Relaxed structures: Sr3BSbO3

In Sr3BSbO3, one Sb atom in 6 was replaced by P, Se or Sn. All runs used one cell of 48 atoms, in which the atoms and the lattice relaxed.

P substituting for Sb in Sr3BSbO3 (P63/mmc), 1 in 6, relaxed in r2SCAN:
{"group": "P-31m", "cell": {"a": 9.232, "c": 13.531}, "sites": [["B", "6k", 0, 0.334, 0.2469], ["O", "6k", 0, 0.4836, 0.2472], ["O", "12l", 0.1494, 0.333, 0.2466], ["P", "1a", 0, 0, 0], ["Sb", "1b", 0, 0, 0.5], ["Sb", "2c", "1/3", "2/3", 0], ["Sb", "2d", "1/3", "2/3", 0.5], ["Sr", "2e", 0, 0, 0.2438], ["Sr", "4h", "1/3", "2/3", 0.2477], ["Sr", "6k", 0, 0.3261, 0.8934], ["Sr", "6k", 0, 0.3328, 0.6124]]}

P substituting for Sb in Sr3BSbO3 (P63/mmc), 1 in 6, relaxed in PBEsol:
{"group": "P-31m", "cell": {"a": 9.175, "c": 13.365}, "sites": [["B", "6k", 0, 0.334, 0.2469], ["O", "6k", 0, 0.4849, 0.2472], ["O", "12l", 0.1507, 0.3331, 0.2467], ["P", "1a", 0, 0, 0], ["Sb", "1b", 0, 0, 0.5], ["Sb", "2c", "1/3", "2/3", 0], ["Sb", "2d", "1/3", "2/3", 0.5], ["Sr", "2e", 0, 0, 0.2438], ["Sr", "4h", "1/3", "2/3", 0.2477], ["Sr", "6k", 0, 0.3261, 0.8939], ["Sr", "6k", 0, 0.3328, 0.612]]}

Se substituting for Sb in Sr3BSbO3 (P63/mmc), 1 in 6, spin-polarized, relaxed in r2SCAN:
{"group": "P-31m", "cell": {"a": 9.236, "c": 13.58}, "sites": [["B", "6k", 0, 0.3327, 0.2477], ["O", "6k", 0, 0.4824, 0.2493], ["O", "12l", 0.1494, 0.3318, 0.2474], ["Sb", "1b", 0, 0, 0.5], ["Sb", "2c", "1/3", "2/3", 0], ["Sb", "2d", "1/3", "2/3", 0.5], ["Se", "1a", 0, 0, 0], ["Sr", "2e", 0, 0, 0.2483], ["Sr", "4h", "1/3", "2/3", 0.2486], ["Sr", "6k", 0, 0.3338, 0.6115], ["Sr", "6k", 0, 0.3346, 0.8915]]}

Se substituting for Sb in Sr3BSbO3 (P63/mmc), 1 in 6, spin-polarized, relaxed in PBEsol:
{"group": "P-31m", "cell": {"a": 9.181, "c": 13.411}, "sites": [["B", "6k", 0, 0.3328, 0.2475], ["O", "6k", 0, 0.4838, 0.249], ["O", "12l", 0.1506, 0.3318, 0.2473], ["Sb", "1b", 0, 0, 0.5], ["Sb", "2c", "1/3", "2/3", 0], ["Sb", "2d", "1/3", "2/3", 0.5], ["Se", "1a", 0, 0, 0], ["Sr", "2e", 0, 0, 0.2481], ["Sr", "4h", "1/3", "2/3", 0.2487], ["Sr", "6k", 0, 0.3337, 0.6111], ["Sr", "6k", 0, 0.3344, 0.892]]}

Sn substituting for Sb in Sr3BSbO3 (P63/mmc), 1 in 6, spin-polarized, relaxed in r2SCAN:
{"group": "P-31m", "cell": {"a": 9.256, "c": 13.764}, "sites": [["B", "6k", 0, 0.3335, 0.2515], ["O", "6k", 0, 0.4831, 0.251], ["O", "12l", 0.1497, 0.3339, 0.2518], ["Sb", "1b", 0, 0, 0.5], ["Sb", "2c", "1/3", "2/3", 0], ["Sb", "2d", "1/3", "2/3", 0.5], ["Sn", "1a", 0, 0, 0], ["Sr", "2e", 0, 0, 0.2518], ["Sr", "4h", "1/3", "2/3", 0.2513], ["Sr", "6k", 0, 0.3332, 0.6106], ["Sr", "6k", 0, 0.3341, 0.8864]]}

Sn substituting for Sb in Sr3BSbO3 (P63/mmc), 1 in 6, spin-polarized, relaxed in PBEsol:
{"group": "P-31m", "cell": {"a": 9.196, "c": 13.599}, "sites": [["B", "6k", 0, 0.3335, 0.2515], ["O", "6k", 0, 0.4844, 0.2511], ["O", "12l", 0.151, 0.3339, 0.2519], ["Sb", "1b", 0, 0, 0.5], ["Sb", "2c", "1/3", "2/3", 0], ["Sb", "2d", "1/3", "2/3", 0.5], ["Sn", "1a", 0, 0, 0], ["Sr", "2e", 0, 0, 0.252], ["Sr", "4h", "1/3", "2/3", 0.2514], ["Sr", "6k", 0, 0.3332, 0.61], ["Sr", "6k", 0, 0.3339, 0.8867]]}
